Relaxed structures: Fd-3m MgAl2O4(110) on F-43m BAs(110)

1 cell of MgAl2O4(110) on 3 of BAs(110), with [1-10] along [1-1-2]; the film is strained by +2.7% and +2.7% in the plane and −1.3% along its normal. The learned potential PET-MAD placed the film on the substrate, for up to three pairs of terminations. DFT then relaxed up to 6 Å on each side of the interface, with the rest of the substrate held and the rest of the film rigid, and the same atoms of each slab alone.

The interface (28 Al, 42 As, 42 B, 14 Mg and 56 O atoms), relaxed in r2SCAN+rVV10:
182
Lattice="3.3803 4.7805 0 -6.7606 4.7805 0 0 0 57.6" pbc="T T F"
As -0.003 1.116 7.16
As -3.384 5.897 7.16
As -0.003 5.897 7.16
B -1.693 2.119 7.686
B -5.073 6.899 7.686
B -1.693 6.899 7.686
As -5.071 3.611 9.001
As -1.69 3.611 9.001
As 1.69 3.611 9.001
B -3.381 4.776 8.986
B -0.001 4.776 8.986
B -3.381 9.556 8.986
As 0.003 1.188 10.687
B -1.688 2.383 10.704
As -3.378 5.969 10.687
As 0.003 5.969 10.687
B -5.068 7.164 10.704
B -1.688 7.164 10.704
B 0 0 12.379
As -5.07 3.585 12.379
As -1.69 3.585 12.379
As 1.69 3.585 12.379
B -3.38 4.78 12.379
B 0 4.78 12.379
As 0 1.195 14.069
B -1.69 2.39 14.069
B 1.69 2.39 14.069
As -3.38 5.976 14.069
As 0 5.976 14.069
B -1.69 7.171 14.069
B 0 0 15.76
As -5.07 3.585 15.76
As -1.69 3.585 15.76
As 1.69 3.585 15.76
B -3.38 4.78 15.76
B 0 4.78 15.76
As 0 1.195 17.45
B -1.69 2.39 17.45
B 1.69 2.39 17.45
As -3.38 5.976 17.45
As 0 5.976 17.45
B -1.69 7.171 17.45
B 0 0 19.14
As -5.07 3.585 19.14
As -1.69 3.585 19.14
As 1.69 3.585 19.14
B -3.38 4.78 19.14
B 0 4.78 19.14
As 0 1.195 20.83
B -1.69 2.39 20.83
B 1.69 2.39 20.83
As -3.38 5.976 20.83
As 0 5.976 20.83
B -1.69 7.171 20.83
B 0 0 22.52
As -5.07 3.585 22.52
As -1.69 3.585 22.52
As 1.69 3.585 22.52
B -3.38 4.78 22.52
B 0 4.78 22.52
As 0 1.195 24.21
B -1.69 2.39 24.21
B 1.69 2.39 24.21
As -3.38 5.976 24.21
As 0 5.976 24.21
B -1.69 7.171 24.21
As -1.692 3.591 25.908
As 1.697 3.592 25.874
B -3.386 4.775 25.921
B 0.001 4.774 25.885
As -1.697 8.357 25.922
B -3.377 9.553 25.861
As 0.008 1.186 27.514
B -5.062 7.146 27.51
B -1.661 2.391 27.59
As -3.385 5.946 27.642
As -0.003 6.039 27.575
B -1.72 7.17 27.64
B -0.047 4.549 28.877
B 0.041 0.059 29.233
As 1.68 3.598 29.216
As -1.68 3.541 29.373
B -3.402 4.734 29.385
As -1.723 8.25 29.423
O 0.035 0.995 30.316
O -3.522 5.485 30.709
Al -5.103 6.498 30.85
Mg -0.89 3.753 32.008
Mg 2.797 4.825 32
O -0.869 5.673 32.116
Al -2.399 6.62 32.103
O -4.101 7.599 32.053
O -2.677 3.18 32.271
Al -4.021 4.313 32.315
O -5.499 5.462 32.327
Al 0.138 6.621 33.345
O -1.579 7.826 33.252
O -3.315 5.621 33.406
O 0.23 3.029 33.538
O 1.74 5.54 33.526
Al -4.924 6.712 33.554
Al -0.73 1.921 34.856
O -2.382 2.874 34.889
Al 0.97 4.318 34.856
Mg -2.317 4.844 34.894
O -0.485 5.552 34.859
O -5.8 5.722 34.916
O -4.301 7.86 34.878
Mg -2.442 8.52 34.88
O 0.239 3.042 36.127
O 1.728 5.573 36.127
Al -4.933 6.696 36.268
Al 0.138 6.697 36.268
O -3.343 5.574 36.409
O -1.453 7.822 36.408
O -2.602 3.058 37.675
Mg -0.735 3.726 37.673
Al -4.088 4.307 37.674
Mg 2.699 4.886 37.675
O -5.576 5.557 37.674
O -0.722 5.708 37.673
Al -2.397 6.696 37.674
O -4.072 7.685 37.674
O -3.342 5.573 38.94
O -1.451 7.822 38.94
Al -4.932 6.697 39.081
Al 0.138 6.696 39.081
O 0.237 3.042 39.221
O 1.728 5.574 39.222
Al -0.707 1.915 40.487
O -2.382 2.905 40.487
Al 0.982 4.307 40.487
Mg -2.371 4.886 40.488
O -0.505 5.557 40.487
O -5.793 5.708 40.486
O -4.292 7.838 40.487
Mg -2.425 8.507 40.486
O 0.239 3.042 41.753
O 1.728 5.573 41.752
Al -4.933 6.696 41.894
Al 0.138 6.697 41.894
O -3.343 5.574 42.035
O -1.453 7.822 42.034
O -2.602 3.058 43.3
Mg -0.735 3.726 43.299
Al -4.088 4.307 43.3
Mg 2.699 4.886 43.301
O -5.576 5.557 43.3
O -0.722 5.708 43.299
Al -2.397 6.696 43.3
O -4.072 7.685 43.3
O -3.342 5.573 44.565
O -1.451 7.822 44.566
Al -4.932 6.697 44.707
Al 0.138 6.696 44.706
O 0.237 3.042 44.847
O 1.728 5.574 44.847
Al -0.734 1.938 46.113
O -2.387 2.884 46.101
Al 0.953 4.325 46.113
Mg -2.3 4.835 46.063
O -0.489 5.569 46.1
O -5.812 5.702 46.081
O -4.288 7.858 46.081
Mg -2.404 8.493 46.129
O 0.253 3.032 47.399
O 1.73 5.572 47.418
Al -4.96 6.715 47.397
O -3.386 5.6 47.488
Al 0.179 6.669 47.672
O -1.49 7.851 47.805
O -2.574 3.184 48.834
Al -3.914 4.365 48.756
Mg 2.761 4.838 48.841
O -5.552 5.459 48.836
O -0.835 5.647 48.831
Al -2.394 6.514 48.752
O -3.963 7.693 48.829
Mg -0.682 3.695 49.17
Al -4.905 6.684 50.022
O -3.418 5.626 50.092
O 0.538 2.857 50.471

The strained slab of Fd-3m MgAl2O4(110) alone (28 Al, 14 Mg and 56 O atoms), relaxed in r2SCAN+rVV10:
98
Lattice="3.3803 4.7805 0 -6.7606 4.7805 0 0 0 33.6" pbc="T T F"
O 0.073 2.103 6.909
O -3.475 5.58 7.098
Al -5.02 6.538 7.224
Mg -0.754 3.565 8.066
Mg 2.772 5.094 8.15
O -4.143 7.772 8.208
O -0.83 5.564 8.302
O -2.626 3.138 8.37
Al -2.387 6.455 8.372
Al -3.931 4.327 8.491
O -5.487 5.364 8.531
O -1.526 7.764 9.365
Al 0.151 6.607 9.51
O -3.342 5.629 9.692
O 1.739 5.568 9.744
O 0.235 3.02 9.793
Al -4.955 6.723 9.795
Mg -2.416 8.507 11.026
Al -0.738 1.937 11.074
O -2.397 2.888 11.082
Al 0.967 4.326 11.058
Mg -2.296 4.841 11.139
O -0.483 5.566 11.063
O -5.802 5.715 11.132
O -4.29 7.867 11.088
O 0.237 3.052 12.336
O 1.726 5.584 12.336
Al -4.936 6.707 12.477
Al 0.135 6.707 12.477
O -3.345 5.584 12.618
O -1.456 7.833 12.617
O -2.604 3.069 13.884
Mg -0.738 3.737 13.883
Al -4.091 4.317 13.883
Mg 2.696 4.896 13.884
O -5.579 5.567 13.883
O -0.725 5.718 13.882
Al -2.4 6.707 13.883
O -4.075 7.696 13.883
O -3.345 5.584 15.149
O -1.454 7.833 15.149
Al -4.935 6.707 15.29
Al 0.135 6.707 15.29
O 0.234 3.053 15.43
O 1.725 5.584 15.431
Al -0.71 1.926 16.696
O -2.385 2.916 16.696
Al 0.98 4.317 16.696
Mg -2.374 4.896 16.697
O -0.508 5.567 16.697
O -5.795 5.718 16.695
O -4.295 7.849 16.697
Mg -2.428 8.518 16.696
O 0.237 3.052 17.962
O 1.726 5.584 17.962
Al -4.936 6.707 18.103
Al 0.135 6.707 18.103
O -3.345 5.584 18.244
O -1.456 7.833 18.243
O -2.604 3.069 19.509
Mg -0.738 3.737 19.509
Al -4.091 4.317 19.509
Mg 2.696 4.896 19.51
O -5.579 5.567 19.509
O -0.725 5.718 19.508
Al -2.4 6.707 19.509
O -4.075 7.696 19.509
O -3.345 5.584 20.774
O -1.454 7.833 20.775
Al -4.935 6.707 20.916
Al 0.135 6.707 20.916
O 0.234 3.053 21.056
O 1.725 5.584 21.057
Al -0.737 1.948 22.322
O -2.39 2.894 22.311
Al 0.95 4.336 22.322
Mg -2.303 4.846 22.272
O -0.492 5.58 22.309
O -5.815 5.713 22.291
O -4.291 7.868 22.29
Mg -2.407 8.504 22.338
O 0.25 3.043 23.608
O 1.727 5.583 23.627
Al -4.962 6.726 23.606
O -3.388 5.611 23.697
Al 0.177 6.68 23.881
O -1.492 7.862 24.014
O -2.577 3.195 25.043
Al -3.916 4.376 24.965
O -5.555 5.47 25.045
O -0.837 5.658 25.04
Al -2.397 6.525 24.961
O -3.966 7.704 25.038
Mg 2.758 4.849 25.05
Mg -0.685 3.706 25.379
Al -4.908 6.695 26.231
O -3.42 5.636 26.301
O 0.535 2.868 26.68
